Relaxed structures from a DFT study of In on Al's site at the threading edge (a-type) dislocation in AlN (P63mc)

They can include metastable forms and reference structures, such as a clean host or a free molecule. Learned potentials proposed many of the starting structures, and made any amorphous part.

The defect in the dipole's cell (Al339InN340, charge -2), relaxed in r2SCAN:
680
Lattice="26.4386 0 -0.0002 1.6211 26.9622 -0.0001 0 0 9.9566" pbc="T T T"
Al 23.585 19.017 0.037
Al 20.887 19.083 0.003
Al 20.069 21.897 0.011
N 8.985 9.055 1.825
N 22.193 16.196 1.833
N 18.028 19.369 1.846
N 18.902 0.194 1.894
N 22.181 0.152 1.897
N 25.496 0.26 1.899
N 2.383 0.433 1.897
N 15.586 0.368 1.893
N 5.7 0.603 1.898
N 12.271 0.563 1.895
N 8.985 0.667 1.898
N 20.565 2.817 1.895
N 23.804 2.83 1.897
N 0.644 2.94 1.899
N 17.317 2.9 1.896
N 3.961 3.11 1.9
N 14.018 3.073 1.898
N 7.32 3.311 1.903
N 10.668 3.294 1.901
N 19.006 5.513 1.895
N 22.186 5.476 1.895
N 25.375 5.521 1.897
N 2.166 5.65 1.902
N 15.801 5.631 1.9
N 12.521 5.847 1.908
N 5.463 5.868 1.91
N 8.985 6.247 1.936
N 20.659 8.182 1.887
N 23.724 8.181 1.888
N 17.616 8.276 1.887
N 26.778 8.275 1.889
N 3.339 8.463 1.886
N 14.628 8.457 1.884
N 11.755 8.736 1.861
N 6.212 8.752 1.861
N 19.211 10.945 1.878
N 22.193 10.876 1.879
N 25.179 10.935 1.881
N 1.687 11.119 1.884
N 16.272 11.13 1.881
N 4.591 11.368 1.877
N 13.371 11.367 1.875
N 7.488 11.615 1.863
N 10.481 11.612 1.862
N 20.716 13.597 1.867
N 23.672 13.585 1.872
N 17.805 13.805 1.875
N 26.592 13.776 1.881
N 3.062 14.018 1.88
N 14.897 14.032 1.876
N 5.99 14.229 1.875
N 11.974 14.232 1.873
N 8.983 14.302 1.873
N 25.073 16.412 1.875
N 19.324 16.464 1.865
N 1.532 16.675 1.879
N 16.42 16.706 1.869
N 4.477 16.873 1.878
N 13.48 16.886 1.874
N 7.473 16.975 1.878
N 10.488 16.979 1.877
N 23.497 19.032 1.927
N 20.915 19.112 1.869
N 26.336 19.319 1.87
N 2.877 19.507 1.875
N 15.062 19.537 1.87
N 5.914 19.627 1.882
N 12.037 19.642 1.878
N 8.978 19.673 1.882
N 20.086 21.935 1.874
N 27.405 22.046 1.9
N 16.89 22.116 1.885
N 4.21 22.218 1.892
N 7.392 22.312 1.889
N 10.556 22.328 1.887
N 13.716 22.261 1.884
N 22.141 24.426 1.893
N 25.517 24.517 1.898
N 18.757 24.638 1.885
N 2.437 24.727 1.894
N 15.456 24.821 1.887
N 5.727 24.889 1.894
N 12.204 24.949 1.89
N 8.974 24.972 1.893
N 23.961 21.761 2.246
Al 19.405 18.282 2.441
Al 18.48 21.136 2.432
Al 20.397 23.653 2.436
Al 18.93 1.993 2.472
Al 22.183 1.953 2.474
Al 25.46 2.052 2.477
Al 2.331 2.219 2.478
Al 15.638 2.157 2.474
Al 5.667 2.401 2.478
Al 12.314 2.362 2.475
Al 8.991 2.477 2.476
Al 20.588 4.611 2.479
Al 23.787 4.624 2.48
Al 0.576 4.728 2.482
Al 17.381 4.693 2.479
Al 3.851 4.893 2.485
Al 14.125 4.86 2.482
Al 7.217 5.099 2.502
Al 10.779 5.08 2.504
Al 19.107 7.308 2.483
Al 22.19 7.27 2.483
Al 25.28 7.316 2.486
Al 1.909 7.439 2.489
Al 16.054 7.423 2.485
Al 4.906 7.629 2.49
Al 13.064 7.613 2.488
Al 7.726 7.933 2.497
Al 10.236 7.919 2.494
Al 20.684 9.974 2.482
Al 23.702 9.973 2.484
Al 17.689 10.073 2.482
Al 26.705 10.07 2.486
Al 3.221 10.261 2.485
Al 14.744 10.259 2.481
Al 6.12 10.525 2.48
Al 11.845 10.514 2.478
Al 8.984 10.754 2.478
Al 19.211 12.733 2.478
Al 22.192 12.659 2.479
Al 25.177 12.722 2.483
Al 1.674 12.918 2.483
Al 16.287 12.933 2.477
Al 4.584 13.158 2.481
Al 13.378 13.159 2.477
Al 7.501 13.366 2.482
Al 10.464 13.364 2.481
Al 20.701 15.369 2.47
Al 23.679 15.355 2.48
Al 17.809 15.61 2.47
Al 26.59 15.573 2.48
Al 3.055 15.818 2.479
Al 14.904 15.832 2.473
Al 5.996 16.007 2.481
Al 11.964 16.01 2.478
Al 8.981 16.074 2.481
Al 22.175 17.919 2.453
Al 24.996 18.202 2.482
Al 1.436 18.482 2.468
Al 16.509 18.511 2.461
Al 4.419 18.662 2.476
Al 13.529 18.675 2.471
Al 7.454 18.758 2.478
Al 10.501 18.762 2.476
Al 22.321 20.559 2.485
Al 25.795 21.06 2.465
Al 2.632 21.283 2.461
Al 15.273 21.319 2.461
Al 5.82 21.41 2.473
Al 12.121 21.427 2.469
Al 8.976 21.458 2.473
Al 23.847 23.596 2.499
Al 27.241 23.822 2.462
Al 17.072 23.896 2.453
Al 4.112 23.999 2.471
Al 13.806 24.049 2.465
Al 7.364 24.1 2.472
Al 10.583 24.117 2.471
Al 22.155 26.244 2.462
Al 25.476 26.322 2.462
Al 18.834 26.412 2.466
Al 2.372 26.509 2.474
Al 15.518 26.611 2.467
Al 5.69 26.678 2.474
Al 12.232 26.746 2.47
Al 8.973 26.768 2.473
N 7.695 7.841 4.348
N 10.267 7.831 4.347
N 8.983 10.723 4.335
N 22.191 17.87 4.311
N 19.367 18.209 4.319
N 18.925 2.023 4.385
N 22.186 1.99 4.386
N 25.47 2.097 4.385
N 15.635 2.183 4.386
N 2.338 2.256 4.388
N 5.674 2.431 4.392
N 12.307 2.391 4.39
N 8.991 2.502 4.392
N 20.589 4.629 4.383
N 23.789 4.645 4.384
N 17.383 4.709 4.384
N 0.576 4.753 4.385
N 3.849 4.918 4.39
N 14.127 4.88 4.389
N 7.233 5.132 4.397
N 10.758 5.115 4.396
N 19.111 7.305 4.376
N 22.191 7.272 4.377
N 25.277 7.317 4.377
N 1.897 7.433 4.375
N 16.066 7.413 4.374
N 4.875 7.605 4.369
N 13.094 7.587 4.367
N 20.681 9.96 4.371
N 23.705 9.96 4.372
N 17.681 10.054 4.37
N 26.712 10.055 4.373
N 3.227 10.24 4.372
N 14.736 10.235 4.37
N 6.125 10.495 4.36
N 11.84 10.484 4.36
N 22.191 12.637 4.365
N 19.196 12.707 4.363
N 25.191 12.698 4.368
N 1.691 12.894 4.371
N 16.268 12.904 4.366
N 4.601 13.133 4.368
N 13.361 13.133 4.365
N 7.51 13.344 4.357
N 10.455 13.342 4.357
N 20.689 15.333 4.35
N 23.691 15.322 4.359
N 26.607 15.546 4.366
N 17.786 15.571 4.356
N 3.074 15.791 4.368
N 14.885 15.805 4.363
N 6.009 15.988 4.366
N 11.953 15.992 4.364
N 8.982 16.059 4.364
N 25.015 18.172 4.353
N 1.456 18.453 4.359
N 16.495 18.484 4.356
N 4.432 18.648 4.37
N 13.522 18.662 4.365
N 7.459 18.751 4.371
N 10.5 18.755 4.369
N 21.812 20.676 4.371
N 18.478 21.114 4.356
N 25.91 21.069 4.383
N 2.662 21.289 4.368
N 15.277 21.32 4.37
N 5.829 21.417 4.378
N 12.123 21.432 4.374
N 8.98 21.464 4.376
N 20.432 23.701 4.365
N 23.9 23.734 4.424
N 17.071 23.919 4.37
N 27.262 23.873 4.379
N 4.122 24.026 4.382
N 7.369 24.119 4.381
N 10.584 24.134 4.379
N 13.804 24.066 4.376
N 22.159 26.294 4.386
N 18.835 26.438 4.383
N 25.497 26.4 4.377
N 2.384 26.555 4.385
N 15.511 26.638 4.381
N 5.698 26.71 4.386
N 8.976 26.793 4.385
N 12.229 26.769 4.384
Al 20.277 21.849 4.839
Al 5.447 5.875 4.944
Al 12.536 5.851 4.943
Al 8.983 6.3 4.864
Al 8.985 8.996 4.947
Al 19.32 16.445 4.949
Al 20.92 19.042 4.887
Al 18.067 19.345 4.949
Al 16.947 22.112 4.933
Al 18.798 24.611 4.944
Al 18.908 0.206 4.956
Al 22.188 0.174 4.959
Al 25.5 0.299 4.963
Al 15.598 0.375 4.957
Al 2.381 0.461 4.965
Al 5.7 0.622 4.962
Al 12.277 0.577 4.958
Al 8.988 0.681 4.96
Al 20.566 2.83 4.962
Al 23.805 2.849 4.964
Al 17.321 2.912 4.961
Al 0.643 2.966 4.964
Al 3.958 3.134 4.963
Al 14.024 3.088 4.959
Al 7.32 3.333 4.956
Al 10.67 3.315 4.954
Al 19.012 5.519 4.964
Al 22.186 5.484 4.965
Al 25.371 5.533 4.965
Al 15.814 5.637 4.959
Al 2.154 5.663 4.962
Al 20.661 8.18 4.969
Al 23.722 8.181 4.97
Al 17.62 8.268 4.969
Al 26.773 8.272 4.971
Al 14.636 8.441 4.968
Al 3.331 8.452 4.971
Al 6.215 8.717 4.962
Al 11.752 8.701 4.96
Al 19.206 10.935 4.97
Al 22.193 10.871 4.972
Al 25.184 10.929 4.974
Al 1.694 11.108 4.972
Al 16.265 11.114 4.967
Al 4.601 11.35 4.969
Al 13.361 11.345 4.966
Al 7.498 11.588 4.967
Al 10.47 11.584 4.966
Al 20.71 13.588 4.97
Al 23.677 13.578 4.975
Al 17.794 13.789 4.962
Al 26.601 13.768 4.971
Al 3.073 14.003 4.97
Al 14.886 14.013 4.964
Al 6 14.213 4.969
Al 11.962 14.215 4.967
Al 8.982 14.288 4.967
Al 22.192 16.194 4.986
Al 25.076 16.405 4.978
Al 1.536 16.665 4.968
Al 16.42 16.69 4.958
Al 4.48 16.861 4.97
Al 13.477 16.872 4.965
Al 7.474 16.967 4.969
Al 10.486 16.97 4.968
Al 23.48 18.926 5.038
Al 26.328 19.299 4.975
Al 2.864 19.501 4.969
Al 15.082 19.527 4.959
Al 5.908 19.624 4.969
Al 12.045 19.638 4.965
Al 8.978 19.672 4.968
Al 24.296 21.961 4.991
Al 27.442 22.073 4.956
Al 4.202 22.227 4.963
Al 7.39 22.321 4.965
Al 10.562 22.334 4.963
Al 13.737 22.265 4.956
Al 22.156 24.453 4.963
Al 25.556 24.608 4.984
Al 2.433 24.756 4.966
Al 15.475 24.827 4.952
Al 5.723 24.907 4.964
Al 8.975 24.986 4.962
Al 12.211 24.96 4.959
N 11.755 8.735 6.839
N 6.212 8.752 6.839
N 8.986 9.055 6.804
N 7.489 11.614 6.841
N 10.481 11.611 6.84
N 20.717 13.605 6.848
N 22.191 16.238 6.846
N 19.307 16.441 6.833
N 16.416 16.702 6.848
N 20.833 19.014 6.753
N 23.538 19.039 6.818
N 26.38 19.306 6.834
N 18.017 19.36 6.837
N 15.056 19.538 6.847
N 20.109 21.892 6.759
N 24.378 21.951 6.811
N 16.885 22.121 6.835
N 27.508 22.078 6.835
N 18.906 0.187 6.872
N 22.188 0.156 6.878
N 25.511 0.288 6.876
N 2.389 0.441 6.875
N 15.59 0.359 6.87
N 5.702 0.605 6.876
N 12.272 0.562 6.873
N 8.986 0.667 6.876
N 20.564 2.818 6.873
N 23.805 2.834 6.876
N 0.649 2.949 6.877
N 17.318 2.897 6.874
N 3.963 3.113 6.878
N 14.02 3.07 6.876
N 7.321 3.312 6.88
N 10.668 3.293 6.879
N 19.006 5.513 6.873
N 22.185 5.478 6.873
N 25.376 5.524 6.876
N 15.802 5.63 6.878
N 2.168 5.653 6.88
N 12.522 5.846 6.886
N 5.465 5.869 6.888
N 8.985 6.247 6.914
N 20.659 8.183 6.866
N 23.723 8.182 6.867
N 17.616 8.276 6.865
N 26.777 8.277 6.867
N 3.339 8.465 6.863
N 14.627 8.456 6.862
N 19.212 10.947 6.858
N 22.193 10.879 6.858
N 25.178 10.939 6.86
N 1.688 11.119 6.861
N 16.271 11.128 6.858
N 4.592 11.368 6.855
N 13.371 11.366 6.853
N 23.67 13.596 6.851
N 17.801 13.797 6.851
N 26.594 13.777 6.856
N 3.064 14.016 6.858
N 14.896 14.03 6.854
N 5.991 14.229 6.853
N 11.974 14.232 6.851
N 8.984 14.301 6.851
N 25.085 16.416 6.851
N 1.542 16.671 6.855
N 4.481 16.871 6.856
N 13.478 16.886 6.852
N 7.475 16.975 6.856
N 10.488 16.979 6.855
N 2.894 19.508 6.856
N 5.922 19.627 6.859
N 12.036 19.642 6.856
N 8.98 19.673 6.859
N 4.231 22.222 6.861
N 7.399 22.314 6.864
N 10.557 22.329 6.863
N 13.715 22.263 6.857
N 22.146 24.413 6.874
N 18.769 24.608 6.858
N 25.593 24.606 6.883
N 2.456 24.745 6.872
N 15.457 24.82 6.862
N 5.733 24.893 6.871
N 12.204 24.95 6.868
N 8.976 24.973 6.87
Al 17.799 15.594 7.449
Al 22.218 18.007 7.449
Al 19.356 18.223 7.445
Al 16.49 18.506 7.443
Al 18.402 21.135 7.418
Al 25.955 21.083 7.415
Al 15.264 21.322 7.434
Al 5.832 21.412 7.45
Al 12.12 21.428 7.446
Al 23.943 23.629 7.421
Al 20.399 23.652 7.421
Al 27.274 23.833 7.446
Al 17.063 23.896 7.432
Al 4.122 24.001 7.448
Al 13.804 24.049 7.442
Al 7.367 24.101 7.45
Al 10.584 24.118 7.448
Al 22.162 26.238 7.447
Al 18.838 26.4 7.44
Al 15.517 26.61 7.444
Al 12.232 26.746 7.448
Al 18.93 1.989 7.451
Al 22.182 1.957 7.454
Al 25.467 2.067 7.458
Al 2.334 2.225 7.457
Al 15.641 2.152 7.451
Al 5.668 2.402 7.456
Al 12.314 2.362 7.453
Al 8.991 2.477 7.454
Al 20.587 4.612 7.457
Al 23.787 4.627 7.459
Al 0.578 4.734 7.461
Al 17.382 4.691 7.457
Al 3.852 4.895 7.463
Al 14.126 4.858 7.46
Al 7.218 5.1 7.48
Al 10.78 5.08 7.482
Al 19.107 7.308 7.462
Al 22.19 7.271 7.462
Al 25.279 7.317 7.464
Al 1.909 7.441 7.467
Al 16.054 7.423 7.464
Al 4.906 7.63 7.468
Al 13.064 7.612 7.466
Al 7.726 7.933 7.475
Al 10.236 7.918 7.473
Al 20.684 9.975 7.461
Al 23.702 9.975 7.463
Al 17.689 10.073 7.461
Al 26.704 10.072 7.464
Al 3.221 10.262 7.463
Al 14.743 10.257 7.459
Al 6.121 10.525 7.458
Al 11.845 10.514 7.456
Al 8.984 10.753 7.456
Al 19.213 12.736 7.457
Al 22.193 12.665 7.459
Al 25.177 12.728 7.461
Al 1.674 12.918 7.46
Al 16.285 12.928 7.455
Al 4.586 13.157 7.459
Al 13.377 13.158 7.456
Al 7.502 13.366 7.461
Al 10.464 13.364 7.46
Al 20.703 15.381 7.454
Al 23.683 15.373 7.459
Al 26.595 15.574 7.459
Al 3.061 15.814 7.459
Al 14.899 15.83 7.452
Al 5.999 16.005 7.46
Al 11.963 16.01 7.457
Al 8.982 16.073 7.459
Al 25.009 18.228 7.459
Al 1.46 18.473 7.458
Al 4.431 18.66 7.456
Al 13.524 18.675 7.45
Al 7.458 18.758 7.456
Al 10.502 18.762 7.454
Al 21.305 20.643 7.452
Al 2.673 21.289 7.452
Al 8.979 21.459 7.45
Al 25.5 26.364 7.466
Al 2.38 26.522 7.453
Al 5.693 26.681 7.452
Al 8.974 26.769 7.451
N 21.227 20.722 9.232
N 4.875 7.604 9.347
N 13.094 7.587 9.346
N 7.696 7.841 9.326
N 10.267 7.831 9.326
N 20.681 9.962 9.349
N 17.683 10.056 9.348
N 14.737 10.234 9.348
N 6.126 10.494 9.338
N 11.84 10.484 9.338
N 8.983 10.723 9.313
N 22.191 12.642 9.343
N 19.201 12.713 9.342
N 25.189 12.699 9.346
N 1.695 12.885 9.349
N 16.269 12.903 9.345
N 4.604 13.129 9.346
N 13.361 13.133 9.344
N 7.511 13.343 9.336
N 10.455 13.341 9.335
N 23.693 15.332 9.333
N 20.696 15.354 9.329
N 26.623 15.525 9.345
N 17.784 15.567 9.337
N 3.085 15.781 9.348
N 14.884 15.804 9.342
N 6.013 15.986 9.345
N 11.953 15.991 9.342
N 8.983 16.058 9.343
N 22.217 17.969 9.317
N 25.076 18.127 9.338
N 19.356 18.2 9.324
N 1.502 18.426 9.346
N 16.478 18.481 9.332
N 4.45 18.645 9.348
N 13.515 18.661 9.344
N 7.465 18.75 9.349
N 10.5 18.754 9.348
N 26.169 21.014 9.275
N 18.337 21.148 9.328
N 15.238 21.325 9.345
N 20.375 23.715 9.34
N 23.858 23.742 9.333
N 17.045 23.931 9.35
N 18.924 2.025 9.362
N 22.185 1.985 9.365
N 25.468 2.091 9.367
N 15.632 2.188 9.362
N 2.338 2.256 9.367
N 5.674 2.433 9.371
N 12.305 2.394 9.368
N 8.99 2.503 9.37
N 20.589 4.628 9.361
N 23.788 4.643 9.363
N 17.382 4.711 9.362
N 0.575 4.751 9.365
N 3.849 4.918 9.369
N 14.127 4.882 9.367
N 7.233 5.132 9.376
N 10.757 5.117 9.374
N 19.112 7.306 9.354
N 22.191 7.272 9.355
N 25.276 7.316 9.356
N 1.896 7.432 9.354
N 16.067 7.414 9.352
N 23.704 9.961 9.35
N 26.711 10.054 9.351
N 3.228 10.237 9.35
N 2.724 21.298 9.363
N 5.848 21.419 9.357
N 12.113 21.432 9.351
N 8.982 21.465 9.355
N 27.276 23.868 9.366
N 4.132 24.032 9.362
N 7.372 24.122 9.36
N 10.582 24.135 9.358
N 13.795 24.071 9.354
N 22.147 26.296 9.365
N 25.493 26.381 9.379
N 18.823 26.451 9.354
N 2.386 26.557 9.366
N 15.505 26.646 9.359
N 5.7 26.713 9.365
N 8.976 26.795 9.364
N 12.227 26.772 9.362
Al 8.983 6.3 9.843
In 23.927 21.553 9.757
Al 18.901 0.207 9.933
Al 22.182 0.164 9.937
Al 25.495 0.285 9.944
Al 15.592 0.382 9.935
Al 2.381 0.46 9.943
Al 5.7 0.624 9.941
Al 12.273 0.582 9.936
Al 8.986 0.683 9.938
Al 20.566 2.828 9.94
Al 23.803 2.845 9.942
Al 17.319 2.914 9.938
Al 0.641 2.962 9.944
Al 3.957 3.134 9.941
Al 14.023 3.091 9.937
Al 7.319 3.333 9.934
Al 10.669 3.316 9.932
Al 19.012 5.519 9.942
Al 22.186 5.484 9.944
Al 25.37 5.532 9.944
Al 15.814 5.638 9.937
Al 2.153 5.661 9.94
Al 5.447 5.875 9.923
Al 12.536 5.852 9.921
Al 20.661 8.181 9.947
Al 23.722 8.181 9.949
Al 17.621 8.27 9.947
Al 26.773 8.271 9.949
Al 3.331 8.45 9.95
Al 14.636 8.441 9.947
Al 6.215 8.716 9.94
Al 11.752 8.701 9.938
Al 8.985 8.996 9.925
Al 19.208 10.94 9.948
Al 22.193 10.874 9.95
Al 16.265 11.113 9.946
Al 4.602 11.347 9.948
Al 13.362 11.345 9.945
Al 7.498 11.587 9.945
Al 10.47 11.584 9.944
Al 20.715 13.602 9.946
Al 17.794 13.788 9.944
Al 3.076 13.998 9.948
Al 14.886 14.013 9.943
Al 6.001 14.212 9.948
Al 11.963 14.214 9.946
Al 8.983 14.288 9.946
Al 22.202 16.246 9.929
Al 19.315 16.444 9.941
Al 25.094 16.39 9.95
Al 1.546 16.652 9.946
Al 16.418 16.69 9.937
Al 4.484 16.86 9.947
Al 13.476 16.872 9.943
Al 7.476 16.967 9.948
Al 10.487 16.97 9.946
Al 26.376 19.3 9.929
Al 18.043 19.359 9.919
Al 2.885 19.503 9.943
Al 15.071 19.53 9.938
Al 5.917 19.626 9.948
Al 12.041 19.638 9.944
Al 8.98 19.672 9.947
Al 16.878 22.13 9.94
Al 27.482 22.063 9.943
Al 4.231 22.235 9.948
Al 7.398 22.323 9.945
Al 10.559 22.336 9.942
Al 13.717 22.27 9.938
Al 22.14 24.442 9.919
Al 25.516 24.539 9.934
Al 18.773 24.635 9.929
Al 2.434 24.756 9.941
Al 15.462 24.839 9.934
Al 5.726 24.912 9.943
Al 8.975 24.988 9.941
Al 12.207 24.964 9.938
Al 25.183 10.93 9.951
Al 1.696 11.103 9.951
Al 23.675 13.587 9.951
Al 26.606 13.757 9.951
